Relaxed structures: F-43m ZnSe(111)B on Pmn21 Ag3PSe4(010)

8 cells of ZnSe(111)B on 2 of Ag3PSe4(010), with [10-1] along [100]; the film is strained by −0.1% and −1.4% in the plane and +0.5% along its normal. The learned potential PET-MAD placed the film on the substrate, for up to three pairs of terminations. DFT then relaxed up to 6 Å on each side of the interface, with the rest of the substrate held and the rest of the film rigid, and the same atoms of each slab alone.

The interface (48 Ag, 16 P, 120 Se and 56 Zn atoms), relaxed in r2SCAN+rVV10:
240
Lattice="0 7.9721 0 -13.6347 0 0 0 0 64" pbc="T T F"
Se -9.807 1.784 7.477
Se -2.989 1.784 7.477
Se -9.803 6.195 7.475
Se -2.985 6.195 7.475
Se -12.723 7.962 8.466
Se -5.905 7.962 8.466
P -10.497 0.003 8.62
P -3.679 0.003 8.62
Ag -7.552 2.116 8.621
Ag -0.735 2.116 8.621
Ag -7.555 5.837 8.608
Ag -0.737 5.837 8.608
Ag -9.965 3.989 8.98
Ag -3.147 3.989 8.98
Se -12.836 3.983 9.509
Se -6.019 3.983 9.509
Se -9.579 0.003 10.679
Se -2.762 0.003 10.679
Ag -6.838 0 10.95
Ag -0.02 0 10.95
Se -9.247 3.985 11.513
P -7.016 3.987 11.49
Se -2.43 3.985 11.513
P -0.199 3.987 11.49
Ag -10.624 1.806 12.244
Ag -3.807 1.806 12.244
Ag -10.624 6.166 12.244
Ag -3.807 6.166 12.244
Se -13.167 2.17 12.572
Se -6.349 2.17 12.572
Se -13.167 5.802 12.572
Se -6.349 5.802 12.572
Se -9.758 1.816 14.78
Se -2.941 1.816 14.78
Se -9.758 6.157 14.78
Se -2.941 6.157 14.78
Ag -7.216 2.18 15.108
Ag -0.399 2.18 15.108
Ag -7.216 5.792 15.108
Ag -0.399 5.792 15.108
Se -12.659 0 15.857
P -10.439 0 15.9
Se -5.842 0 15.857
P -3.622 0 15.9
Ag -10.229 3.986 16.225
Ag -3.412 3.986 16.225
Se -12.914 3.986 16.6
Se -6.097 3.986 16.6
Se -9.505 0 17.918
Se -2.688 0 17.918
Ag -6.821 0 18.292
Ag -0.003 0 18.292
P -7.031 3.986 18.618
P -0.213 3.986 18.618
Se -9.251 3.986 18.661
Se -2.433 3.986 18.661
Ag -10.624 1.806 19.41
Ag -3.807 1.806 19.41
Ag -10.624 6.166 19.41
Ag -3.807 6.166 19.41
Se -13.167 2.17 19.738
Se -6.349 2.17 19.738
Se -13.167 5.802 19.738
Se -6.349 5.802 19.738
Se -9.758 1.816 21.946
Se -2.941 1.816 21.946
Se -9.758 6.157 21.946
Se -2.941 6.157 21.946
Ag -7.216 2.18 22.274
Ag -0.399 2.18 22.274
Ag -7.216 5.792 22.274
Ag -0.399 5.792 22.274
Se -12.659 0 23.022
Se -5.842 0 23.022
P -10.439 0 23.066
P -3.622 0 23.066
Ag -10.229 3.986 23.391
Ag -3.412 3.986 23.391
Se -12.914 3.986 23.766
Se -6.097 3.986 23.766
Se -9.505 0 25.084
Se -2.688 0 25.084
Ag -6.821 0 25.458
Ag -0.003 0 25.458
Se -9.251 3.986 25.827
P -7.031 3.986 25.784
Se -2.433 3.986 25.827
P -0.213 3.986 25.784
Ag -10.624 1.806 26.576
Ag -3.807 1.806 26.576
Ag -10.624 6.166 26.576
Ag -3.807 6.166 26.576
Se -13.167 2.17 26.903
Se -6.349 2.17 26.903
Se -13.167 5.802 26.903
Se -6.349 5.802 26.903
Se -9.758 1.816 29.112
Se -2.941 1.816 29.112
Se -9.758 6.157 29.112
Se -2.941 6.157 29.112
Ag -7.216 2.18 29.44
Ag -0.399 2.18 29.44
Ag -7.216 5.792 29.44
Ag -0.399 5.792 29.44
Se -12.642 0.011 30.014
Se -5.825 7.96 30.014
P -10.438 0.015 30.24
P -3.621 7.958 30.24
Ag -3.158 3.946 30.668
Se -12.718 3.977 30.706
Ag -9.976 4.029 30.671
Se -5.9 3.997 30.707
Se -9.633 0.149 32.319
Ag -6.987 0.419 32.321
Ag -0.17 7.606 32.33
Se -2.819 7.832 32.319
P -13.558 4.019 32.745
P -6.741 3.973 32.746
Ag -3.541 2.194 33.144
Se -8.977 3.642 33.102
Se -2.162 4.347 33.102
Ag -10.356 5.792 33.163
Se -13.252 1.988 33.681
Se -6.437 6.011 33.665
Se -5.994 2.252 33.906
Se -12.816 5.748 33.895
Ag -10.697 1.72 34.303
Ag -3.889 6.267 34.309
Zn -1.353 2.862 35.237
Zn -8.16 5.153 35.238
Se -13.447 0.014 36.551
Se -6.629 0.018 36.552
Se -3.183 2.006 36.603
Se -10 5.999 36.598
Se -10.079 1.981 36.772
Se -3.261 6.023 36.775
Se -13.546 3.921 36.911
Se -6.726 4.085 36.911
Zn -5.633 1.967 37.508
Zn -12.453 6.038 37.508
Zn -8.841 0.015 37.554
Zn -2.022 0.018 37.555
Zn -12.363 1.881 37.645
Zn -5.545 6.125 37.647
Zn -9.046 3.977 37.724
Zn -2.23 4.028 37.729
Se -8.944 0.011 40.01
Se -2.126 0.02 40.011
Se -5.528 2.014 39.973
Se -12.345 5.99 39.972
Se -12.359 1.999 40.072
Se -8.967 4 40.111
Se -2.15 4.003 40.114
Se -5.541 6.005 40.073
Zn -11.237 0.016 40.872
Zn -4.42 0.016 40.872
Zn -7.828 2.009 40.872
Zn -1.011 2.009 40.872
Zn -11.237 4.002 40.872
Zn -4.42 4.002 40.872
Zn -7.828 5.995 40.872
Zn -1.011 5.995 40.872
Se -11.227 0.015 43.316
Se -4.41 0.015 43.316
Se -7.819 2.009 43.316
Se -1.002 2.009 43.316
Se -11.227 4.002 43.316
Se -4.41 4.002 43.316
Se -7.819 5.995 43.316
Se -1.002 5.995 43.316
Zn -13.509 0.016 44.148
Zn -6.692 0.016 44.148
Zn -10.101 2.009 44.148
Zn -3.283 2.009 44.148
Zn -13.509 4.002 44.148
Zn -6.692 4.002 44.148
Zn -10.101 5.995 44.148
Zn -3.283 5.995 44.148
Se -13.5 0.015 46.592
Se -6.683 0.015 46.592
Se -10.091 2.009 46.592
Se -3.274 2.009 46.592
Se -13.5 4.002 46.592
Se -6.683 4.002 46.592
Se -10.091 5.995 46.592
Se -3.274 5.995 46.592
Zn -8.965 0.016 47.424
Zn -2.147 0.016 47.424
Zn -12.373 2.009 47.424
Zn -5.556 2.009 47.424
Zn -8.965 4.002 47.424
Zn -2.147 4.002 47.424
Zn -12.373 5.995 47.424
Zn -5.556 5.995 47.424
Se -8.955 0.015 49.868
Se -2.138 0.015 49.868
Se -12.364 2.009 49.868
Se -5.546 2.009 49.868
Se -8.955 4.002 49.868
Se -2.138 4.002 49.868
Se -12.364 5.995 49.868
Se -5.546 5.995 49.868
Zn -11.237 0.016 50.701
Zn -4.42 0.016 50.701
Zn -7.828 2.009 50.701
Zn -1.011 2.009 50.701
Zn -11.237 4.002 50.701
Zn -4.42 4.002 50.701
Zn -7.828 5.995 50.701
Zn -1.011 5.995 50.701
Se -4.421 0.014 53.137
Se -7.839 2.013 53.136
Se -1.021 2.003 53.136
Se -11.238 4 53.137
Se -7.838 5.989 53.136
Se -1.021 5.999 53.136
Se -11.243 0.014 53.16
Se -4.426 4 53.16
Zn -6.712 0.016 53.931
Zn -13.529 4.002 53.931
Zn -13.54 0.016 54.014
Zn -10.114 2.019 54.018
Zn -3.296 1.997 54.017
Zn -6.722 4.002 54.014
Zn -10.113 5.983 54.017
Zn -3.296 6.005 54.018
Se -6.72 0.017 56.416
Se -13.538 4.003 56.416
Zn -9.171 0.016 56.534
Se -0.121 0.018 56.459
Se -3.198 1.824 56.465
Zn -12.329 1.871 56.536
Se -10.015 2.194 56.466
Zn -5.511 2.152 56.531
Se -6.939 4.004 56.459
Zn -2.354 4.002 56.534
Se -10.015 5.81 56.465
Zn -5.512 5.857 56.536
Zn -12.328 6.138 56.531
Se -3.198 6.181 56.466

The strained slab of F-43m ZnSe(111)B alone (56 Se and 56 Zn atoms), relaxed in r2SCAN+rVV10:
112
Lattice="0 7.9721 0 -13.6347 0 0 0 0 33.6" pbc="T T F"
Zn -7.811 5.998 6.508
Zn -0.994 5.997 6.519
Se -10.031 2.011 7.063
Se -3.215 2.011 7.06
Se -13.481 0.008 7.194
Se -6.665 0.007 7.195
Se -13.481 4.012 7.195
Se -6.666 4.015 7.195
Se -10.065 5.997 7.222
Se -3.252 5.997 7.217
Zn -12.148 2.009 8.094
Zn -5.331 2.011 8.091
Zn -9.013 0.13 8.156
Zn -2.198 0.13 8.153
Zn -9.014 3.892 8.156
Zn -2.198 3.892 8.153
Zn -12.385 5.996 8.195
Zn -5.57 5.997 8.197
Se -12.363 2.006 10.527
Se -5.546 2.006 10.524
Se -8.947 0.017 10.589
Se -2.13 0.017 10.587
Se -8.947 3.996 10.589
Se -2.13 3.996 10.588
Se -12.344 5.992 10.6
Se -5.527 5.992 10.601
Zn -11.232 0.013 11.402
Zn -4.414 0.013 11.402
Zn -7.823 2.006 11.402
Zn -1.006 2.006 11.402
Zn -11.232 3.999 11.402
Zn -4.414 3.999 11.402
Zn -7.823 5.992 11.402
Zn -1.006 5.992 11.402
Se -11.222 0.013 13.846
Se -4.405 0.013 13.846
Se -7.814 2.006 13.846
Se -0.996 2.006 13.846
Se -11.222 3.999 13.846
Se -4.405 3.999 13.846
Se -7.814 5.992 13.846
Se -0.996 5.992 13.846
Zn -13.504 0.013 14.678
Zn -6.687 0.013 14.678
Zn -10.096 2.006 14.678
Zn -3.278 2.006 14.678
Zn -13.504 3.999 14.678
Zn -6.687 3.999 14.678
Zn -10.096 5.992 14.678
Zn -3.278 5.992 14.678
Se -13.495 0.013 17.122
Se -6.677 0.013 17.122
Se -10.086 2.006 17.122
Se -3.269 2.006 17.122
Se -13.495 3.999 17.122
Se -6.677 3.999 17.122
Se -10.086 5.992 17.122
Se -3.269 5.992 17.122
Zn -8.959 0.013 17.955
Zn -2.142 0.013 17.955
Zn -12.368 2.006 17.955
Zn -5.551 2.006 17.955
Zn -8.959 3.999 17.955
Zn -2.142 3.999 17.955
Zn -12.368 5.992 17.955
Zn -5.551 5.992 17.955
Se -8.95 0.013 20.399
Se -2.132 0.013 20.399
Se -12.358 2.006 20.399
Se -5.541 2.006 20.399
Se -8.95 3.999 20.399
Se -2.132 3.999 20.399
Se -12.358 5.992 20.399
Se -5.541 5.992 20.399
Zn -11.232 0.013 21.231
Zn -4.414 0.013 21.231
Zn -7.823 2.006 21.231
Zn -1.006 2.006 21.231
Zn -11.232 3.999 21.231
Zn -4.414 3.999 21.231
Zn -7.823 5.992 21.231
Zn -1.006 5.992 21.231
Se -11.238 0.011 23.69
Se -4.416 0.011 23.667
Se -7.833 2.01 23.667
Se -1.016 2 23.666
Se -11.233 3.997 23.667
Se -4.421 3.998 23.69
Se -7.833 5.987 23.666
Se -1.016 5.996 23.667
Zn -13.534 0.013 24.545
Zn -6.706 0.013 24.461
Zn -10.108 2.016 24.549
Zn -3.291 1.994 24.547
Zn -13.524 3.999 24.461
Zn -6.717 3.999 24.545
Zn -10.108 5.98 24.547
Zn -3.291 6.002 24.549
Se -6.715 0.015 26.947
Se -13.532 4.001 26.947
Se -0.116 0.015 26.989
Se -3.192 1.821 26.995
Se -10.01 2.192 26.996
Se -6.933 4.001 26.989
Se -10.01 5.808 26.995
Se -3.193 6.178 26.996
Zn -9.166 0.013 27.064
Zn -12.324 1.868 27.066
Zn -5.505 2.149 27.061
Zn -2.349 3.999 27.064
Zn -5.507 5.854 27.066
Zn -12.323 6.135 27.061

The interface (48 Ag, 16 P, 120 Se and 56 Zn atoms), relaxed in r2SCAN+rVV10:
240
Lattice="0 7.9721 0 -13.6347 0 0 0 0 64.8" pbc="T T F"
Se -9.807 1.784 6.694
Se -2.989 1.784 6.694
Se -9.803 6.195 6.693
Se -2.985 6.195 6.693
Se -12.723 7.962 7.683
Se -5.905 7.962 7.683
P -10.497 0.003 7.838
P -3.679 0.003 7.838
Ag -7.552 2.116 7.838
Ag -0.735 2.116 7.838
Ag -7.555 5.837 7.826
Ag -0.737 5.837 7.826
Ag -9.965 3.989 8.198
Ag -3.147 3.989 8.198
Se -12.836 3.983 8.726
Se -6.019 3.983 8.726
Se -9.579 0.003 9.897
Se -2.762 0.003 9.897
Ag -6.838 0 10.168
Ag -0.02 0 10.168
Se -9.247 3.985 10.73
P -7.016 3.987 10.708
Se -2.43 3.985 10.73
P -0.199 3.987 10.708
Ag -10.624 1.806 11.461
Ag -3.807 1.806 11.461
Ag -10.624 6.166 11.461
Ag -3.807 6.166 11.461
Se -13.167 2.17 11.789
Se -6.349 2.17 11.789
Se -13.167 5.802 11.789
Se -6.349 5.802 11.789
Se -9.758 1.816 13.998
Se -2.941 1.816 13.998
Se -9.758 6.157 13.998
Se -2.941 6.157 13.998
Ag -7.216 2.18 14.326
Ag -0.399 2.18 14.326
Ag -7.216 5.792 14.326
Ag -0.399 5.792 14.326
Se -12.659 0 15.074
P -10.439 0 15.118
Se -5.842 0 15.074
P -3.622 0 15.118
Ag -10.229 3.986 15.443
Ag -3.412 3.986 15.443
Se -12.914 3.986 15.818
Se -6.097 3.986 15.818
Se -9.505 0 17.135
Se -2.688 0 17.135
Ag -6.821 0 17.51
Ag -0.003 0 17.51
P -7.031 3.986 17.836
P -0.213 3.986 17.836
Se -9.251 3.986 17.879
Se -2.433 3.986 17.879
Ag -10.624 1.806 18.627
Ag -3.807 1.806 18.627
Ag -10.624 6.166 18.627
Ag -3.807 6.166 18.627
Se -13.167 2.17 18.955
Se -6.349 2.17 18.955
Se -13.167 5.802 18.955
Se -6.349 5.802 18.955
Se -9.758 1.816 21.164
Se -2.941 1.816 21.164
Se -9.758 6.157 21.164
Se -2.941 6.157 21.164
Ag -7.216 2.18 21.492
Ag -0.399 2.18 21.492
Ag -7.216 5.792 21.492
Ag -0.399 5.792 21.492
Se -12.659 0 22.24
Se -5.842 0 22.24
P -10.439 0 22.284
P -3.622 0 22.284
Ag -10.229 3.986 22.609
Ag -3.412 3.986 22.609
Se -12.914 3.986 22.984
Se -6.097 3.986 22.984
Se -9.505 0 24.301
Se -2.688 0 24.301
Ag -6.821 0 24.676
Ag -0.003 0 24.676
Se -9.251 3.986 25.045
P -7.031 3.986 25.001
Se -2.433 3.986 25.045
P -0.213 3.986 25.001
Ag -10.624 1.806 25.793
Ag -3.807 1.806 25.793
Ag -10.624 6.166 25.793
Ag -3.807 6.166 25.793
Se -13.167 2.17 26.121
Se -6.349 2.17 26.121
Se -13.167 5.802 26.121
Se -6.349 5.802 26.121
Se -9.758 1.816 28.33
Se -2.941 1.816 28.33
Se -9.758 6.157 28.33
Se -2.941 6.157 28.33
Ag -7.216 2.18 28.657
Ag -0.399 2.18 28.657
Ag -7.216 5.792 28.657
Ag -0.399 5.792 28.657
Se -5.807 0 29.224
P -10.454 0 29.446
P -3.592 0 29.445
Se -12.681 0 29.469
Ag -10.209 3.986 29.785
Ag -3.361 3.987 29.787
Se -6.094 3.986 30.128
Se -12.925 3.986 30.194
Se -2.567 7.971 31.431
Se -9.488 0 31.46
Ag -6.739 0.004 31.628
Ag -13.281 0.008 32.027
P -7.054 3.989 32.141
Se -9.289 3.989 32.237
Se -2.482 3.976 32.244
P -0.249 3.988 32.206
Ag -3.974 1.781 32.68
Ag -3.962 6.168 32.672
Ag -10.831 1.808 32.754
Ag -10.835 6.167 32.758
Se -6.457 2.086 33.188
Se -6.449 5.891 33.185
Se -13.289 5.754 33.444
Se -13.281 2.229 33.45
Se -3.041 1.897 35.666
Se -9.802 2.027 35.668
Se -9.806 5.937 35.667
Se -3.037 6.066 35.666
Se -13.278 -0.001 35.846
Se -6.443 3.987 35.941
Zn -2.384 3.981 36.611
Zn -8.724 3.983 36.708
Zn -9.187 7.967 36.73
Zn -1.908 7.968 36.716
Zn -11.857 1.625 36.774
Zn -11.861 6.342 36.773
Zn -5.039 2.356 36.855
Zn -5.034 5.612 36.858
Se -1.877 3.978 39.048
Se -8.694 7.964 39.119
Se -12.119 2.012 39.158
Se -5.292 1.955 39.219
Se -8.724 3.979 39.164
Se -12.12 5.944 39.157
Se -5.291 6.002 39.222
Se -1.882 7.965 39.165
Zn -7.605 2.005 39.981
Zn -0.786 1.987 39.97
Zn -10.971 3.979 40.002
Zn -4.145 3.978 39.995
Zn -7.605 5.951 39.981
Zn -0.786 5.97 39.971
Zn -10.995 7.964 39.99
Zn -4.123 7.965 40.014
Se -7.584 1.984 42.431
Se -0.767 1.984 42.431
Se -10.993 3.977 42.431
Se -4.175 3.977 42.431
Se -7.584 5.97 42.431
Se -0.767 5.97 42.431
Se -10.993 7.963 42.431
Se -4.175 7.963 42.431
Zn -9.866 1.984 43.263
Zn -3.049 1.984 43.263
Zn -13.275 3.977 43.263
Zn -6.457 3.977 43.263
Zn -9.866 5.97 43.263
Zn -3.049 5.97 43.263
Zn -13.275 7.963 43.263
Zn -6.457 7.963 43.263
Se -9.857 1.984 45.707
Se -3.039 1.984 45.707
Se -13.265 3.977 45.707
Se -6.448 3.977 45.707
Se -9.857 5.97 45.707
Se -3.039 5.97 45.707
Se -13.265 7.963 45.707
Se -6.448 7.963 45.707
Zn -12.138 1.984 46.539
Zn -5.321 1.984 46.539
Zn -8.73 3.977 46.539
Zn -1.912 3.977 46.539
Zn -12.138 5.97 46.539
Zn -5.321 5.97 46.539
Zn -8.73 7.963 46.539
Zn -1.912 7.963 46.539
Se -12.129 1.984 48.983
Se -5.312 1.984 48.983
Se -8.72 3.977 48.983
Se -1.903 3.977 48.983
Se -12.129 5.97 48.983
Se -5.312 5.97 48.983
Se -8.72 7.963 48.983
Se -1.903 7.963 48.983
Zn -7.593 1.984 49.815
Zn -0.776 1.984 49.815
Zn -11.002 3.977 49.815
Zn -4.185 3.977 49.815
Zn -7.593 5.97 49.815
Zn -0.776 5.97 49.815
Zn -11.002 7.963 49.815
Zn -4.185 7.963 49.815
Se -7.584 1.984 52.259
Se -0.767 1.984 52.259
Se -10.993 3.977 52.259
Se -4.175 3.977 52.259
Se -7.584 5.97 52.259
Se -0.767 5.97 52.259
Se -10.993 7.963 52.259
Se -4.175 7.963 52.259
Zn -3.058 1.984 53
Zn -13.275 3.982 53.001
Zn -6.458 3.973 53.003
Zn -9.875 5.97 53
Zn -13.276 7.959 53.003
Zn -6.458 7.968 53.001
Zn -9.865 1.983 53.352
Zn -3.048 5.969 53.352
Se -13.283 0.006 55.412
Se -3.054 1.982 55.41
Se -13.286 3.962 55.41
Se -6.466 3.992 55.412
Se -9.871 5.968 55.41
Se -6.468 7.948 55.41
Zn -5.351 1.984 55.663
Zn -12.168 5.97 55.663
Se -9.867 1.981 56.022
Se -3.049 5.967 56.022
Zn -1.794 0.225 56.587
Zn -12.399 1.984 56.596
Zn -1.797 3.741 56.586
Zn -8.612 4.212 56.587
Zn -5.582 5.97 56.596
Zn -8.615 7.727 56.586
Se -0.783 1.984 58.12
Se -7.6 5.97 58.12

The strained slab of F-43m ZnSe(111)B alone (56 Se and 56 Zn atoms), relaxed in r2SCAN+rVV10:
112
Lattice="0 7.9721 0 -13.6347 0 0 0 0 35.84" pbc="T T F"
Se -2.98 1.938 6.724
Se -9.796 2.03 6.724
Se -6.476 3.978 6.715
Se -9.797 5.925 6.724
Se -2.979 6.016 6.724
Se -13.293 7.963 6.716
Zn -8.701 3.978 7.727
Zn -1.884 7.964 7.728
Zn -11.859 1.543 7.772
Zn -5.043 2.424 7.772
Zn -2.374 3.977 7.766
Zn -5.042 5.529 7.772
Zn -11.86 6.41 7.772
Zn -9.191 7.964 7.766
Se -12.123 1.996 10.146
Se -5.307 1.964 10.146
Se -1.867 3.973 10.147
Se -12.124 5.95 10.145
Se -5.306 5.982 10.147
Se -8.685 7.959 10.147
Se -8.705 3.974 10.172
Se -1.888 7.96 10.172
Zn -7.593 2 10.985
Zn -0.775 1.961 10.985
Zn -10.968 3.973 10.985
Zn -4.172 3.973 10.994
Zn -7.593 5.947 10.985
Zn -0.776 5.985 10.985
Zn -10.989 7.958 10.994
Zn -4.151 7.96 10.985
Se -7.586 1.974 13.428
Se -0.769 1.974 13.428
Se -10.995 3.967 13.428
Se -4.178 3.967 13.428
Se -7.586 5.96 13.428
Se -0.769 5.96 13.428
Se -10.995 7.953 13.428
Se -4.178 7.953 13.428
Zn -9.868 1.974 14.26
Zn -3.051 1.974 14.26
Zn -13.277 3.967 14.26
Zn -6.46 3.967 14.26
Zn -9.868 5.96 14.26
Zn -3.051 5.96 14.26
Zn -13.277 7.953 14.26
Zn -6.46 7.953 14.26
Se -9.859 1.974 16.704
Se -3.041 1.974 16.704
Se -13.267 3.967 16.704
Se -6.45 3.967 16.704
Se -9.859 5.96 16.704
Se -3.041 5.96 16.704
Se -13.267 7.953 16.704
Se -6.45 7.953 16.704
Zn -12.141 1.974 17.536
Zn -5.323 1.974 17.536
Zn -8.732 3.967 17.536
Zn -1.915 3.967 17.536
Zn -12.141 5.96 17.536
Zn -5.323 5.96 17.536
Zn -8.732 7.953 17.536
Zn -1.915 7.953 17.536
Se -12.131 1.974 19.98
Se -5.314 1.974 19.98
Se -8.723 3.967 19.98
Se -1.905 3.967 19.98
Se -12.131 5.96 19.98
Se -5.314 5.96 19.98
Se -8.723 7.953 19.98
Se -1.905 7.953 19.98
Zn -7.596 1.974 20.812
Zn -0.778 1.974 20.812
Zn -11.004 3.967 20.812
Zn -4.187 3.967 20.812
Zn -7.596 5.96 20.812
Zn -0.778 5.96 20.812
Zn -11.004 7.953 20.812
Zn -4.187 7.953 20.812
Se -7.586 1.974 23.256
Se -0.769 1.974 23.256
Se -10.995 3.967 23.256
Se -4.178 3.967 23.256
Se -7.586 5.96 23.256
Se -0.769 5.96 23.256
Se -10.995 7.953 23.256
Se -4.178 7.953 23.256
Zn -3.06 1.974 23.997
Zn -13.277 3.973 23.997
Zn -6.461 3.963 23.999
Zn -9.877 5.96 23.997
Zn -13.278 7.949 23.999
Zn -6.46 7.959 23.997
Zn -9.867 1.974 24.348
Zn -3.05 5.96 24.348
Se -3.056 1.972 26.407
Se -13.288 3.952 26.407
Se -6.468 3.983 26.409
Se -9.873 5.958 26.407
Se -6.471 7.938 26.407
Se -13.286 7.969 26.409
Zn -5.353 1.974 26.66
Zn -12.17 5.961 26.66
Se -9.869 1.971 27.018
Se -3.052 5.957 27.018
Zn -1.797 0.216 27.584
Zn -12.401 1.974 27.593
Zn -1.799 3.732 27.583
Zn -8.614 4.202 27.584
Zn -5.584 5.96 27.593
Zn -8.617 7.718 27.583
Se -0.785 1.974 29.117
Se -7.603 5.961 29.117
